Relaxed structures: Pm-3m YPd3(111) on P63/mmc V2GaC(0001)

1 cell of YPd3(111) on 4 of V2GaC(0001), with [1-10] along [11-20]; the film is strained by +0.9% and +0.9% in the plane and −0.6% along its normal. The learned potential PET-MAD placed the film on the substrate, for up to three pairs of terminations. DFT then relaxed up to 6 Å on each side of the interface, with the rest of the substrate held and the rest of the film rigid, and the same atoms of each slab alone.

The interface (8 C, 8 Ga, 15 Pd, 16 V and 5 Y atoms), relaxed in r2SCAN+rVV10:
52
Lattice="5.8241 0 0 -2.912 5.0438 0 0 0 35.84" pbc="T T F"
Ga 0.001 1.687 6.73
Ga 2.913 1.687 6.73
Ga -1.455 4.208 6.73
Ga 1.457 4.208 6.73
V 1.456 0.843 8.815
V 4.368 0.843 8.815
V 0 3.365 8.815
V 2.912 3.365 8.815
C -0.002 0.003 9.916
C 2.91 0.003 9.916
C -1.458 2.525 9.916
C 1.454 2.525 9.916
V -0.001 1.684 11.018
V 2.911 1.684 11.018
V -1.457 4.206 11.018
V 1.455 4.206 11.018
Ga 1.452 0.844 13.094
Ga 4.364 0.848 13.098
Ga -0.008 3.364 13.098
Ga 2.91 3.364 13.099
V 0.006 1.677 15.197
V 2.901 1.678 15.197
V -1.459 4.213 15.197
V 1.452 4.205 15.186
C 1.455 2.527 16.304
C 4.368 2.521 16.29
C 0.002 5.042 16.303
C 2.906 5.041 16.304
V 4.368 0.862 17.348
V -0.019 3.35 17.348
V 1.456 0.839 17.424
V 2.934 3.348 17.351
Pd 0.031 1.659 19.565
Pd 2.873 1.66 19.567
Pd -1.461 4.242 19.566
Y 1.451 4.202 19.937
Y 4.363 2.52 22.038
Pd 0.023 0.015 22.061
Pd 2.878 0.015 22.061
Pd 1.45 2.487 22.061
Y 1.45 0.839 24.394
Pd 4.363 0.839 24.394
Pd -0.006 3.361 24.394
Pd 2.906 3.361 24.394
Pd -0.019 1.688 26.731
Pd 2.917 1.692 26.732
Pd -1.465 4.191 26.731
Y 1.445 4.203 26.72
Pd 2.899 0.007 29.003
Pd 5.817 0.002 29.002
Pd 1.449 2.522 29.001
Y 4.364 2.527 29.088

The strained slab of Pm-3m YPd3(111) alone (15 Pd and 5 Y atoms), relaxed in r2SCAN+rVV10:
20
Lattice="5.8241 0 0 -2.912 5.0438 0 0 0 22.4" pbc="T T F"
Y 1.439 4.204 6.52
Pd 0.004 1.669 6.591
Pd 2.884 1.672 6.59
Pd -1.472 4.215 6.59
Pd 1.444 2.537 8.861
Y 4.356 2.518 8.867
Pd -0.002 5.034 8.863
Pd 2.884 5.03 8.861
Y 1.446 0.835 11.198
Pd 4.358 0.835 11.198
Pd -0.01 3.357 11.198
Pd 2.902 3.357 11.198
Pd -0.023 1.684 13.536
Pd 2.913 1.688 13.536
Pd -1.469 4.187 13.536
Y 1.44 4.199 13.525
Pd 2.895 0.003 15.807
Pd 1.445 2.518 15.806
Pd 2.901 5.042 15.807
Y 4.36 2.523 15.893

The interface (8 C, 8 Ga, 15 Pd, 16 V and 5 Y atoms), relaxed in r2SCAN+rVV10:
52
Lattice="5.8241 0 0 -2.912 5.0438 0 0 0 35.84" pbc="T T F"
V -0.001 1.68 6.828
V 2.911 1.68 6.828
V -1.457 4.202 6.828
V 1.455 4.202 6.828
C 0.001 0 7.87
C 2.913 0 7.87
C -1.455 2.522 7.87
C 1.457 2.522 7.87
V 1.458 0.841 8.971
V 4.37 0.841 8.971
V 0.002 3.362 8.971
V 2.914 3.362 8.971
Ga 0 1.681 11.07
Ga 2.912 1.681 11.07
Ga -1.456 4.203 11.07
Ga 1.456 4.203 11.07
V 1.451 0.843 13.148
V 4.368 0.842 13.148
V -0.001 3.361 13.149
V 2.912 3.362 13.148
C 0 5.043 14.248
C -0.001 0.007 14.26
C -1.452 2.519 14.263
C 1.449 2.518 14.26
V 2.91 1.676 15.347
V -1.453 4.207 15.347
V 1.457 4.202 15.348
V -0.001 1.681 15.383
Ga 1.5 0.814 17.437
Ga 4.312 0.812 17.434
Ga -0.004 3.423 17.434
Ga 2.915 3.359 17.466
Pd 2.915 1.703 19.479
Pd -1.475 4.186 19.478
Pd 1.482 4.186 19.479
Y 0.001 1.679 19.883
Pd 1.486 2.536 21.968
Pd 4.339 2.536 21.97
Y -0.001 5.041 21.955
Pd 2.912 5.006 21.968
Pd 1.46 0.835 24.303
Pd 4.372 0.835 24.303
Pd 0.004 3.357 24.303
Y 2.916 3.357 24.303
Y -0.002 1.678 26.63
Pd 2.912 1.665 26.641
Pd -1.441 4.21 26.641
Pd 1.446 4.206 26.641
Pd 1.458 2.52 28.912
Pd 4.365 2.525 28.912
Pd -2.91 5.041 28.911
Y 2.918 0.001 28.997
